Relaxed structures from a DFT study of Ga2O3 (C2/m); β-gallia-type structure, axes b < c < a, β = 104°, in hydrostatic tension

They can include metastable forms, forms that only their symmetry keeps from distorting, and reference structures, such as a clean host or a free molecule. Many lattices were held, and may come from another functional.

The crystal (Ga2O3), relaxed in r2SCAN with its hydrostatic tensile strain held at 0.8%:
{"group": "C2/m", "cell": {"a": 12.401, "b": 3.066, "c": 5.858, "beta": 103.82}, "sites": [["Ga", "4i", 0.09, 0, 0.7944], ["Ga", "4i", 0.1582, 0.5, 0.3148], ["O", "4i", 0.0041, 0.5, 0.7426], ["O", "4i", 0.1619, 0, 0.1094], ["O", "4i", 0.1739, 0, 0.565]]}

The crystal (Ga2O3), relaxed in r2SCAN with its hydrostatic tensile strain held at 2%:
{"group": "C2/m", "cell": {"a": 12.594, "b": 3.097, "c": 5.917, "beta": 103.86}, "sites": [["Ga", "4i", 0.0889, 0, 0.7937], ["Ga", "4i", 0.1577, 0.5, 0.3152], ["O", "4i", 0.0045, 0.5, 0.7409], ["O", "4i", 0.1583, 0, 0.1099], ["O", "4i", 0.1748, 0, 0.5679]]}

The crystal (Ga2O3), relaxed in r2SCAN with its hydrostatic tensile strain held at 4%:
{"group": "C2/m", "cell": {"a": 12.943, "b": 3.144, "c": 6.011, "beta": 103.89}, "sites": [["Ga", "4i", 0.0878, 0, 0.2933], ["Ga", "4i", 0.1564, 0.5, 0.8162], ["O", "4i", 0.0059, 0.5, 0.2402], ["O", "4i", 0.1531, 0, 0.6116], ["O", "4i", 0.1756, 0, 0.0711]]}

The crystal (Ga2O3), relaxed in r2SCAN with its hydrostatic tensile strain held at 6%:
{"group": "C2/m", "cell": {"a": 14.697, "b": 2.981, "c": 5.772, "beta": 101.35}, "sites": [["Ga", "4i", 0.0844, 0, 0.7913], ["Ga", "4i", 0.1257, 0.5, 0.3124], ["O", "4i", 0.0088, 0.5, 0.7515], ["O", "4i", 0.1443, 0, 0.1055], ["O", "4i", 0.148, 0, 0.5423]]}

The crystal (Ga2O3), relaxed in r2SCAN with its hydrostatic tensile strain held at 3%:
{"group": "C2/m", "cell": {"a": 12.763, "b": 3.121, "c": 5.966, "beta": 103.86}, "sites": [["Ga", "4i", 0.0886, 0, 0.2939], ["Ga", "4i", 0.1569, 0.5, 0.816], ["O", "4i", 0.0053, 0.5, 0.2406], ["O", "4i", 0.1557, 0, 0.611], ["O", "4i", 0.1753, 0, 0.0696]]}

The crystal (Ga2O3), relaxed in r2SCAN with its hydrostatic tensile strain held at 5%:
{"group": "C2/m", "cell": {"a": 14.255, "b": 2.998, "c": 5.796, "beta": 102.09}, "sites": [["Ga", "4i", 0.0867, 0, 0.7938], ["Ga", "4i", 0.1309, 0.5, 0.3168], ["O", "4i", 0.009, 0.5, 0.7503], ["O", "4i", 0.148, 0, 0.1101], ["O", "4i", 0.1537, 0, 0.5483]]}

The crystal (Ga2O3), relaxed in r2SCAN with its hydrostatic tensile strain held at 4.5%:
{"group": "C2/m", "cell": {"a": 13.107, "b": 3.142, "c": 6.024, "beta": 103.85}, "sites": [["Ga", "4i", 0.0884, 0, 0.7948], ["Ga", "4i", 0.155, 0.5, 0.3191], ["O", "4i", 0.0074, 0.5, 0.741], ["O", "4i", 0.1523, 0, 0.1138], ["O", "4i", 0.1748, 0, 0.5699]]}

The crystal (Ga2O3), relaxed in r2SCAN with its hydrostatic tensile strain held at 4.75%:
{"group": "C2/m", "cell": {"a": 13.193, "b": 3.142, "c": 6.026, "beta": 103.8}, "sites": [["Ga", "4i", 0.0881, 0, 0.7943], ["Ga", "4i", 0.1539, 0.5, 0.3193], ["O", "4i", 0.0075, 0.5, 0.7412], ["O", "4i", 0.1516, 0, 0.1136], ["O", "4i", 0.174, 0, 0.5689]]}

The crystal (Ga2O3), relaxed in PBEsol with its hydrostatic tensile strain held at 0.8%:
{"group": "C2/m", "cell": {"a": 12.427, "b": 3.071, "c": 5.854, "beta": 103.71}, "sites": [["Ga", "4i", 0.0897, 0, 0.2946], ["Ga", "4i", 0.1583, 0.5, 0.8149], ["O", "4i", 0.0039, 0.5, 0.2425], ["O", "4i", 0.1626, 0, 0.6097], ["O", "4i", 0.1739, 0, 0.0646]]}

The crystal (Ga2O3), relaxed in PBEsol with its hydrostatic tensile strain held at 2%:
{"group": "C2/m", "cell": {"a": 12.617, "b": 3.103, "c": 5.915, "beta": 103.79}, "sites": [["Ga", "4i", 0.089, 0, 0.2942], ["Ga", "4i", 0.1575, 0.5, 0.8156], ["O", "4i", 0.0046, 0.5, 0.2409], ["O", "4i", 0.1589, 0, 0.6106], ["O", "4i", 0.1748, 0, 0.0672]]}

The crystal (Ga2O3), relaxed in PBEsol with its hydrostatic tensile strain held at 4%:
{"group": "C2/m", "cell": {"a": 12.994, "b": 3.144, "c": 6.006, "beta": 103.76}, "sites": [["Ga", "4i", 0.088, 0, 0.2943], ["Ga", "4i", 0.1561, 0.5, 0.8176], ["O", "4i", 0.0064, 0.5, 0.2408], ["O", "4i", 0.1536, 0, 0.6128], ["O", "4i", 0.1754, 0, 0.0702]]}

The crystal (Ga2O3), relaxed in PBEsol with its hydrostatic tensile strain held at 6%:
{"group": "C2/m", "cell": {"a": 14.783, "b": 2.981, "c": 5.752, "beta": 101.27}, "sites": [["Ga", "4i", 0.0839, 0, 0.2908], ["Ga", "4i", 0.1252, 0.5, 0.812], ["O", "4i", 0.0086, 0.5, 0.2513], ["O", "4i", 0.1446, 0, 0.6053], ["O", "4i", 0.1481, 0, 0.0426]]}

The crystal (Ga2O3), relaxed in PBEsol with its hydrostatic tensile strain held at 3%:
{"group": "C2/m", "cell": {"a": 12.803, "b": 3.124, "c": 5.961, "beta": 103.79}, "sites": [["Ga", "4i", 0.0884, 0, 0.7941], ["Ga", "4i", 0.1568, 0.5, 0.3166], ["O", "4i", 0.0054, 0.5, 0.7405], ["O", "4i", 0.1561, 0, 0.1115], ["O", "4i", 0.1752, 0, 0.5689]]}

The crystal (Ga2O3), relaxed in PBEsol with its hydrostatic tensile strain held at 5%:
{"group": "C2/m", "cell": {"a": 14.32, "b": 2.999, "c": 5.782, "beta": 102.02}, "sites": [["Ga", "4i", 0.0863, 0, 0.7933], ["Ga", "4i", 0.1305, 0.5, 0.3166], ["O", "4i", 0.0088, 0.5, 0.7502], ["O", "4i", 0.1482, 0, 0.1101], ["O", "4i", 0.1539, 0, 0.5486]]}

The crystal (Ga2O3), relaxed in PBEsol with its hydrostatic tensile strain held at 4.5%:
{"group": "C2/m", "cell": {"a": 13.138, "b": 3.147, "c": 6.019, "beta": 103.73}, "sites": [["Ga", "4i", 0.0878, 0, 0.7944], ["Ga", "4i", 0.155, 0.5, 0.3189], ["O", "4i", 0.0071, 0.5, 0.7406], ["O", "4i", 0.1524, 0, 0.1136], ["O", "4i", 0.1748, 0, 0.5694]]}

The crystal (Ga2O3), relaxed in PBEsol with its hydrostatic tensile strain held at 4.75%:
{"group": "C2/m", "cell": {"a": 13.216, "b": 3.148, "c": 6.024, "beta": 103.71}, "sites": [["Ga", "4i", 0.0878, 0, 0.2945], ["Ga", "4i", 0.1541, 0.5, 0.8197], ["O", "4i", 0.0074, 0.5, 0.2405], ["O", "4i", 0.1517, 0, 0.6138], ["O", "4i", 0.1743, 0, 0.0687]]}

The crystal (Ga2O3), relaxed in RPBE with its hydrostatic tensile strain held at 0.8%:
{"group": "C2/m", "cell": {"a": 12.739, "b": 3.131, "c": 5.973, "beta": 103.69}, "sites": [["Ga", "4i", 0.0891, 0, 0.7945], ["Ga", "4i", 0.1578, 0.5, 0.3148], ["O", "4i", 0.0047, 0.5, 0.7421], ["O", "4i", 0.1602, 0, 0.1097], ["O", "4i", 0.1745, 0, 0.5671]]}

The crystal (Ga2O3), relaxed in RPBE with its hydrostatic tensile strain held at 2%:
{"group": "C2/m", "cell": {"a": 12.948, "b": 3.16, "c": 6.034, "beta": 103.73}, "sites": [["Ga", "4i", 0.0884, 0, 0.7942], ["Ga", "4i", 0.1572, 0.5, 0.3153], ["O", "4i", 0.0055, 0.5, 0.7415], ["O", "4i", 0.1571, 0, 0.1106], ["O", "4i", 0.175, 0, 0.5692]]}

The crystal (Ga2O3), relaxed in RPBE with its hydrostatic tensile strain held at 4%:
{"group": "C2/m", "cell": {"a": 14.462, "b": 3.037, "c": 5.857, "beta": 101.7}, "sites": [["Ga", "4i", 0.0867, 0, 0.2926], ["Ga", "4i", 0.1308, 0.5, 0.8143], ["O", "4i", 0.0091, 0.5, 0.2511], ["O", "4i", 0.1498, 0, 0.6077], ["O", "4i", 0.1543, 0, 0.0466]]}

The crystal (Ga2O3), relaxed in RPBE with its hydrostatic tensile strain held at 1.4%:
{"group": "C2/m", "cell": {"a": 12.844, "b": 3.146, "c": 6.002, "beta": 103.7}, "sites": [["Ga", "4i", 0.0887, 0, 0.7943], ["Ga", "4i", 0.1575, 0.5, 0.3151], ["O", "4i", 0.0051, 0.5, 0.7418], ["O", "4i", 0.1586, 0, 0.1102], ["O", "4i", 0.1748, 0, 0.5681]]}

The crystal (Ga2O3), relaxed in RPBE with its hydrostatic tensile strain held at 1.7%:
{"group": "C2/m", "cell": {"a": 12.899, "b": 3.153, "c": 6.017, "beta": 103.7}, "sites": [["Ga", "4i", 0.0886, 0, 0.7943], ["Ga", "4i", 0.1573, 0.5, 0.3153], ["O", "4i", 0.0053, 0.5, 0.7417], ["O", "4i", 0.1578, 0, 0.1105], ["O", "4i", 0.1749, 0, 0.5687]]}

The crystal (Ga2O3), relaxed in RPBE with its hydrostatic tensile strain held at 3%:
{"group": "C2/m", "cell": {"a": 13.167, "b": 3.177, "c": 6.074, "beta": 103.67}, "sites": [["Ga", "4i", 0.0881, 0, 0.7947], ["Ga", "4i", 0.1562, 0.5, 0.3171], ["O", "4i", 0.0068, 0.5, 0.7417], ["O", "4i", 0.1548, 0, 0.1123], ["O", "4i", 0.1751, 0, 0.5701]]}

The crystal (Ga2O3), relaxed in RPBE with its hydrostatic tensile strain held at 2.5%:
{"group": "C2/m", "cell": {"a": 13.065, "b": 3.167, "c": 6.053, "beta": 103.69}, "sites": [["Ga", "4i", 0.0883, 0, 0.7944], ["Ga", "4i", 0.1565, 0.5, 0.3163], ["O", "4i", 0.0062, 0.5, 0.7415], ["O", "4i", 0.1559, 0, 0.1114], ["O", "4i", 0.175, 0, 0.5693]]}

The crystal (Ga2O3), relaxed in RPBE with its hydrostatic tensile strain held at 3.5%:
{"group": "C2/m", "cell": {"a": 13.335, "b": 3.177, "c": 6.083, "beta": 103.6}, "sites": [["Ga", "4i", 0.0881, 0, 0.2945], ["Ga", "4i", 0.1546, 0.5, 0.8182], ["O", "4i", 0.0075, 0.5, 0.2421], ["O", "4i", 0.1537, 0, 0.6129], ["O", "4i", 0.1741, 0, 0.0686]]}
